Relaxed structures from a DFT study of CCHCHCCHO adsorbed on Ir(111)

They can include metastable forms and reference structures, such as a clean host or a free molecule. Learned potentials proposed many of the starting structures, and made any amorphous part.

A slab (C5H3Ir96O), relaxed in rev-vdW-DF2 with the first 64 atoms held:
105
Lattice="10.9144 0 0 -5.4572 9.4522 0 0 0 27.5" pbc="T T F"
Ir 1.364 0.788 6
Ir 4.093 0.788 6
Ir 6.822 0.788 6
Ir 9.55 0.788 6
Ir 0 3.151 6
Ir 2.729 3.151 6
Ir 5.457 3.151 6
Ir 8.186 3.151 6
Ir -1.364 5.514 6
Ir 1.364 5.514 6
Ir 4.093 5.514 6
Ir 6.822 5.514 6
Ir -2.729 7.877 6
Ir 0 7.877 6
Ir 2.729 7.877 6
Ir 5.457 7.877 6
Ir 0 0 8.228
Ir 2.729 0 8.228
Ir 5.457 0 8.228
Ir 8.186 0 8.228
Ir -1.364 2.363 8.228
Ir 1.364 2.363 8.228
Ir 4.093 2.363 8.228
Ir 6.822 2.363 8.228
Ir -2.729 4.726 8.228
Ir 0 4.726 8.228
Ir 2.729 4.726 8.228
Ir 5.457 4.726 8.228
Ir -4.093 7.089 8.228
Ir -1.364 7.089 8.228
Ir 1.364 7.089 8.228
Ir 4.093 7.089 8.228
Ir 0 1.575 10.456
Ir 2.729 1.575 10.456
Ir 5.457 1.575 10.456
Ir 8.186 1.575 10.456
Ir -1.364 3.938 10.456
Ir 1.364 3.938 10.456
Ir 4.093 3.938 10.456
Ir 6.822 3.938 10.456
Ir -2.729 6.301 10.456
Ir 0 6.301 10.456
Ir 2.729 6.301 10.456
Ir 5.457 6.301 10.456
Ir -4.093 8.665 10.456
Ir -1.364 8.665 10.456
Ir 1.364 8.665 10.456
Ir 4.093 8.665 10.456
Ir 1.364 0.788 12.684
Ir 4.093 0.788 12.684
Ir 6.822 0.788 12.684
Ir 9.55 0.788 12.684
Ir 0 3.151 12.684
Ir 2.729 3.151 12.684
Ir 5.457 3.151 12.684
Ir 8.186 3.151 12.684
Ir -1.364 5.514 12.684
Ir 1.364 5.514 12.684
Ir 4.093 5.514 12.684
Ir 6.822 5.514 12.684
Ir -2.729 7.877 12.684
Ir 0 7.877 12.684
Ir 2.729 7.877 12.684
Ir 5.457 7.877 12.684
Ir 0.004 0.004 14.918
Ir 2.734 0 14.896
Ir -1.339 2.363 14.912
Ir 1.367 2.365 14.914
Ir 4.096 2.36 14.89
Ir 6.834 2.358 14.89
Ir -2.722 4.732 14.883
Ir -0.002 4.723 14.884
Ir 2.722 4.717 14.919
Ir 5.454 4.729 14.898
Ir -4.09 7.091 14.894
Ir -1.355 7.073 14.901
Ir 1.364 7.068 14.92
Ir 4.094 7.111 14.93
Ir 0.009 9.441 14.894
Ir 2.743 9.444 14.923
Ir 2.774 1.544 17.072
Ir -0.004 1.563 17.131
Ir 5.469 1.562 17.077
Ir 8.153 1.588 17.067
Ir -1.435 3.912 17.125
Ir 4.135 3.926 17.082
Ir 6.829 3.93 17.075
Ir -2.759 6.317 17.07
Ir 2.77 6.301 17.081
Ir 5.474 6.285 17.079
Ir -4.042 8.646 17.067
Ir -1.335 8.643 17.082
Ir 1.359 8.646 17.086
Ir 1.468 3.892 17.166
Ir 0.011 6.316 17.203
Ir 4.114 8.668 17.176
C -0.054 4.649 18.344
C -0.112 1.626 19.144
O 4.316 8.908 19.274
C 0.701 3.998 19.382
C 10.295 0.475 19.82
C 0.359 2.693 19.896
H 1.302 4.644 20.03
H 10.326 0.442 20.925
H 0.509 2.546 20.975

A slab (C5H3Ir96O), relaxed in rev-vdW-DF2 with the first 64 atoms held:
105
Lattice="10.9144 0 0 -5.4572 9.4522 0 0 0 27.5" pbc="T T F"
Ir 1.364 0.788 6
Ir 4.093 0.788 6
Ir 6.822 0.788 6
Ir 9.55 0.788 6
Ir 0 3.151 6
Ir 2.729 3.151 6
Ir 5.457 3.151 6
Ir 8.186 3.151 6
Ir -1.364 5.514 6
Ir 1.364 5.514 6
Ir 4.093 5.514 6
Ir 6.822 5.514 6
Ir -2.729 7.877 6
Ir 0 7.877 6
Ir 2.729 7.877 6
Ir 5.457 7.877 6
Ir 0 0 8.228
Ir 2.729 0 8.228
Ir 5.457 0 8.228
Ir 8.186 0 8.228
Ir -1.364 2.363 8.228
Ir 1.364 2.363 8.228
Ir 4.093 2.363 8.228
Ir 6.822 2.363 8.228
Ir -2.729 4.726 8.228
Ir 0 4.726 8.228
Ir 2.729 4.726 8.228
Ir 5.457 4.726 8.228
Ir -4.093 7.089 8.228
Ir -1.364 7.089 8.228
Ir 1.364 7.089 8.228
Ir 4.093 7.089 8.228
Ir 0 1.575 10.456
Ir 2.729 1.575 10.456
Ir 5.457 1.575 10.456
Ir 8.186 1.575 10.456
Ir -1.364 3.938 10.456
Ir 1.364 3.938 10.456
Ir 4.093 3.938 10.456
Ir 6.822 3.938 10.456
Ir -2.729 6.301 10.456
Ir 0 6.301 10.456
Ir 2.729 6.301 10.456
Ir 5.457 6.301 10.456
Ir -4.093 8.665 10.456
Ir -1.364 8.665 10.456
Ir 1.364 8.665 10.456
Ir 4.093 8.665 10.456
Ir 1.364 0.788 12.684
Ir 4.093 0.788 12.684
Ir 6.822 0.788 12.684
Ir 9.55 0.788 12.684
Ir 0 3.151 12.684
Ir 2.729 3.151 12.684
Ir 5.457 3.151 12.684
Ir 8.186 3.151 12.684
Ir -1.364 5.514 12.684
Ir 1.364 5.514 12.684
Ir 4.093 5.514 12.684
Ir 6.822 5.514 12.684
Ir -2.729 7.877 12.684
Ir 0 7.877 12.684
Ir 2.729 7.877 12.684
Ir 5.457 7.877 12.684
Ir 2.724 0.003 14.894
Ir 5.459 0.004 14.893
Ir -1.349 2.356 14.891
Ir 1.372 2.374 14.907
Ir 4.095 2.381 14.903
Ir 6.829 2.359 14.901
Ir -2.719 4.721 14.896
Ir 0.021 4.727 14.921
Ir 2.74 4.729 14.901
Ir 5.455 4.719 14.903
Ir -1.354 7.08 14.929
Ir 1.354 7.097 14.891
Ir 4.092 7.086 14.879
Ir 6.81 7.074 14.916
Ir 2.74 9.435 14.903
Ir 5.454 9.437 14.918
Ir 0.012 1.576 17.082
Ir 2.738 1.564 17.074
Ir 5.467 1.572 17.08
Ir 8.221 1.552 17.084
Ir -1.359 3.908 17.073
Ir 6.881 3.9 17.078
Ir 5.528 6.238 17.142
Ir -2.724 6.29 17.08
Ir 2.634 6.324 17.103
Ir -4.049 8.677 17.08
Ir -1.367 8.678 17.078
Ir 1.327 8.711 17.065
Ir 1.42 3.913 17.177
Ir 4.175 3.886 17.192
Ir -0.043 6.314 17.165
Ir 4.114 8.686 17.221
C 4.063 7.041 18.356
C 2.297 5.082 18.74
C 3.708 4.745 19.141
C 4.564 5.982 19.184
O 0.191 6.095 19.248
C 1.248 5.494 19.624
H 3.873 4.009 19.94
H 5.313 6.122 19.97
H 1.326 5.302 20.71

A slab (C5H3Ir96O), relaxed in rev-vdW-DF2 with the first 64 atoms held:
105
Lattice="10.9144 0 0 -5.4572 9.4522 0 0 0 27.5" pbc="T T F"
Ir 1.364 0.788 6
Ir 4.093 0.788 6
Ir 6.822 0.788 6
Ir 9.55 0.788 6
Ir 0 3.151 6
Ir 2.729 3.151 6
Ir 5.457 3.151 6
Ir 8.186 3.151 6
Ir -1.364 5.514 6
Ir 1.364 5.514 6
Ir 4.093 5.514 6
Ir 6.822 5.514 6
Ir -2.729 7.877 6
Ir 0 7.877 6
Ir 2.729 7.877 6
Ir 5.457 7.877 6
Ir 0 0 8.228
Ir 2.729 0 8.228
Ir 5.457 0 8.228
Ir 8.186 0 8.228
Ir -1.364 2.363 8.228
Ir 1.364 2.363 8.228
Ir 4.093 2.363 8.228
Ir 6.822 2.363 8.228
Ir -2.729 4.726 8.228
Ir 0 4.726 8.228
Ir 2.729 4.726 8.228
Ir 5.457 4.726 8.228
Ir -4.093 7.089 8.228
Ir -1.364 7.089 8.228
Ir 1.364 7.089 8.228
Ir 4.093 7.089 8.228
Ir 0 1.575 10.456
Ir 2.729 1.575 10.456
Ir 5.457 1.575 10.456
Ir 8.186 1.575 10.456
Ir -1.364 3.938 10.456
Ir 1.364 3.938 10.456
Ir 4.093 3.938 10.456
Ir 6.822 3.938 10.456
Ir -2.729 6.301 10.456
Ir 0 6.301 10.456
Ir 2.729 6.301 10.456
Ir 5.457 6.301 10.456
Ir -4.093 8.665 10.456
Ir -1.364 8.665 10.456
Ir 1.364 8.665 10.456
Ir 4.093 8.665 10.456
Ir 1.364 0.788 12.684
Ir 4.093 0.788 12.684
Ir 6.822 0.788 12.684
Ir 9.55 0.788 12.684
Ir 0 3.151 12.684
Ir 2.729 3.151 12.684
Ir 5.457 3.151 12.684
Ir 8.186 3.151 12.684
Ir -1.364 5.514 12.684
Ir 1.364 5.514 12.684
Ir 4.093 5.514 12.684
Ir 6.822 5.514 12.684
Ir -2.729 7.877 12.684
Ir 0 7.877 12.684
Ir 2.729 7.877 12.684
Ir 5.457 7.877 12.684
Ir 0.005 0.004 14.918
Ir 8.185 0 14.895
Ir -1.351 2.368 14.919
Ir 1.356 2.363 14.903
Ir 4.094 2.355 14.886
Ir 6.83 2.361 14.889
Ir -2.713 4.721 14.922
Ir 0.006 4.723 14.885
Ir 2.729 4.726 14.883
Ir 5.466 4.729 14.897
Ir -4.085 7.112 14.933
Ir -1.358 7.073 14.91
Ir 1.362 7.068 14.906
Ir 4.096 7.091 14.891
Ir -2.739 9.444 14.925
Ir -0.001 9.44 14.895
Ir 8.167 1.549 17.072
Ir 0.028 1.564 17.135
Ir 2.788 1.583 17.064
Ir 5.473 1.562 17.075
Ir 1.466 3.899 17.126
Ir 4.112 3.934 17.082
Ir 6.806 3.923 17.08
Ir -2.75 6.305 17.083
Ir 2.778 6.312 17.072
Ir 5.46 6.287 17.077
Ir -1.334 8.649 17.087
Ir 1.36 8.643 17.08
Ir 4.06 8.648 17.066
Ir -1.436 3.906 17.16
Ir 0.009 6.319 17.202
Ir -4.098 8.667 17.178
C 0.094 4.651 18.341
C 0.133 1.631 19.147
O -4.287 8.918 19.277
C -0.67 4.007 19.378
C 0.644 0.482 19.823
C -0.343 2.699 19.895
H -1.268 4.66 20.023
H 0.613 0.449 20.928
H -0.509 2.551 20.971

A slab (C5H3Ir96O), relaxed in rev-vdW-DF2 with the first 64 atoms held:
105
Lattice="10.9144 0 0 -5.4572 9.4522 0 0 0 27.5" pbc="T T F"
Ir 1.364 0.788 6
Ir 4.093 0.788 6
Ir 6.822 0.788 6
Ir 9.55 0.788 6
Ir 0 3.151 6
Ir 2.729 3.151 6
Ir 5.457 3.151 6
Ir 8.186 3.151 6
Ir -1.364 5.514 6
Ir 1.364 5.514 6
Ir 4.093 5.514 6
Ir 6.822 5.514 6
Ir -2.729 7.877 6
Ir 0 7.877 6
Ir 2.729 7.877 6
Ir 5.457 7.877 6
Ir 0 0 8.228
Ir 2.729 0 8.228
Ir 5.457 0 8.228
Ir 8.186 0 8.228
Ir -1.364 2.363 8.228
Ir 1.364 2.363 8.228
Ir 4.093 2.363 8.228
Ir 6.822 2.363 8.228
Ir -2.729 4.726 8.228
Ir 0 4.726 8.228
Ir 2.729 4.726 8.228
Ir 5.457 4.726 8.228
Ir -4.093 7.089 8.228
Ir -1.364 7.089 8.228
Ir 1.364 7.089 8.228
Ir 4.093 7.089 8.228
Ir 0 1.575 10.456
Ir 2.729 1.575 10.456
Ir 5.457 1.575 10.456
Ir 8.186 1.575 10.456
Ir -1.364 3.938 10.456
Ir 1.364 3.938 10.456
Ir 4.093 3.938 10.456
Ir 6.822 3.938 10.456
Ir -2.729 6.301 10.456
Ir 0 6.301 10.456
Ir 2.729 6.301 10.456
Ir 5.457 6.301 10.456
Ir -4.093 8.665 10.456
Ir -1.364 8.665 10.456
Ir 1.364 8.665 10.456
Ir 4.093 8.665 10.456
Ir 1.364 0.788 12.684
Ir 4.093 0.788 12.684
Ir 6.822 0.788 12.684
Ir 9.55 0.788 12.684
Ir 0 3.151 12.684
Ir 2.729 3.151 12.684
Ir 5.457 3.151 12.684
Ir 8.186 3.151 12.684
Ir -1.364 5.514 12.684
Ir 1.364 5.514 12.684
Ir 4.093 5.514 12.684
Ir 6.822 5.514 12.684
Ir -2.729 7.877 12.684
Ir 0 7.877 12.684
Ir 2.729 7.877 12.684
Ir 5.457 7.877 12.684
Ir 0.006 0.015 14.896
Ir 2.727 0.003 14.883
Ir 5.458 0.004 14.893
Ir 8.189 0.015 14.907
Ir -1.348 2.361 14.913
Ir 1.375 2.363 14.904
Ir 4.087 2.365 14.904
Ir 6.834 2.361 14.919
Ir -2.717 4.713 14.913
Ir 0.01 4.719 14.922
Ir 2.724 4.714 14.917
Ir 5.455 4.718 14.889
Ir -4.093 7.093 14.901
Ir -1.371 7.088 14.893
Ir 1.367 7.085 14.89
Ir 4.099 7.092 14.893
Ir 5.491 1.539 17.077
Ir 8.165 1.56 17.148
Ir 6.802 3.959 17.072
Ir -2.731 6.305 17.075
Ir 5.449 6.287 17.074
Ir -0.026 6.366 17.071
Ir 2.752 6.371 17.069
Ir -4.088 8.677 17.07
Ir -1.38 8.677 17.074
Ir 1.362 8.653 17.069
Ir 4.125 8.652 17.066
Ir 2.752 1.521 17.175
Ir -0.014 1.561 17.159
Ir -1.382 3.938 17.155
Ir 4.154 3.925 17.197
Ir 1.341 4.097 17.236
C 2.791 3.041 18.411
C -0.475 2.728 18.801
O 8.332 1.682 19.232
C 0.509 3.688 19.329
C 1.939 3.735 19.328
C 9.34 2.341 19.632
H 0.071 4.504 19.922
H 2.384 4.549 19.911
H 9.345 2.598 20.707

A slab (C5H3Ir96O), relaxed in rev-vdW-DF2 with the first 64 atoms held:
105
Lattice="10.9144 0 0 -5.4572 9.4522 0 0 0 27.5" pbc="T T F"
Ir 1.364 0.788 6
Ir 4.093 0.788 6
Ir 6.822 0.788 6
Ir 9.55 0.788 6
Ir 0 3.151 6
Ir 2.729 3.151 6
Ir 5.457 3.151 6
Ir 8.186 3.151 6
Ir -1.364 5.514 6
Ir 1.364 5.514 6
Ir 4.093 5.514 6
Ir 6.822 5.514 6
Ir -2.729 7.877 6
Ir 0 7.877 6
Ir 2.729 7.877 6
Ir 5.457 7.877 6
Ir 0 0 8.228
Ir 2.729 0 8.228
Ir 5.457 0 8.228
Ir 8.186 0 8.228
Ir -1.364 2.363 8.228
Ir 1.364 2.363 8.228
Ir 4.093 2.363 8.228
Ir 6.822 2.363 8.228
Ir -2.729 4.726 8.228
Ir 0 4.726 8.228
Ir 2.729 4.726 8.228
Ir 5.457 4.726 8.228
Ir -4.093 7.089 8.228
Ir -1.364 7.089 8.228
Ir 1.364 7.089 8.228
Ir 4.093 7.089 8.228
Ir 0 1.575 10.456
Ir 2.729 1.575 10.456
Ir 5.457 1.575 10.456
Ir 8.186 1.575 10.456
Ir -1.364 3.938 10.456
Ir 1.364 3.938 10.456
Ir 4.093 3.938 10.456
Ir 6.822 3.938 10.456
Ir -2.729 6.301 10.456
Ir 0 6.301 10.456
Ir 2.729 6.301 10.456
Ir 5.457 6.301 10.456
Ir -4.093 8.665 10.456
Ir -1.364 8.665 10.456
Ir 1.364 8.665 10.456
Ir 4.093 8.665 10.456
Ir 1.364 0.788 12.684
Ir 4.093 0.788 12.684
Ir 6.822 0.788 12.684
Ir 9.55 0.788 12.684
Ir 0 3.151 12.684
Ir 2.729 3.151 12.684
Ir 5.457 3.151 12.684
Ir 8.186 3.151 12.684
Ir -1.364 5.514 12.684
Ir 1.364 5.514 12.684
Ir 4.093 5.514 12.684
Ir 6.822 5.514 12.684
Ir -2.729 7.877 12.684
Ir 0 7.877 12.684
Ir 2.729 7.877 12.684
Ir 5.457 7.877 12.684
Ir 10.912 0.002 14.898
Ir -1.353 2.353 14.909
Ir 1.37 2.365 14.87
Ir 4.099 2.366 14.897
Ir 6.838 2.358 14.919
Ir -2.711 4.709 14.901
Ir 0.003 4.72 14.919
Ir 2.725 4.729 14.898
Ir 5.462 4.727 14.899
Ir -1.353 7.073 14.914
Ir 1.351 7.077 14.943
Ir 4.09 7.1 14.893
Ir 6.824 7.083 14.898
Ir 0.01 9.448 14.898
Ir 2.741 9.449 14.911
Ir -2.727 9.451 14.896
Ir 0.076 1.546 17.142
Ir 2.73 1.571 17.071
Ir 5.44 1.573 17.078
Ir -1.358 3.936 17.132
Ir 1.408 3.902 17.06
Ir 4.096 3.945 17.079
Ir 6.799 3.95 17.071
Ir -2.756 6.297 17.061
Ir 2.758 6.312 17.079
Ir 5.447 6.317 17.078
Ir -4.038 8.628 17.081
Ir -1.358 8.672 17.077
Ir 1.331 8.653 17.085
Ir 8.092 1.616 17.208
Ir 0.009 6.275 17.178
Ir 4.104 8.647 17.22
C 9.634 0.83 18.393
C -1.233 3.861 19.145
O -0.188 6.024 19.276
C 8.841 1.499 19.387
C -0.716 5.011 19.822
C 9.196 2.806 19.901
H 8.221 0.867 20.033
H -0.748 5.044 20.927
H 9.056 2.955 20.981
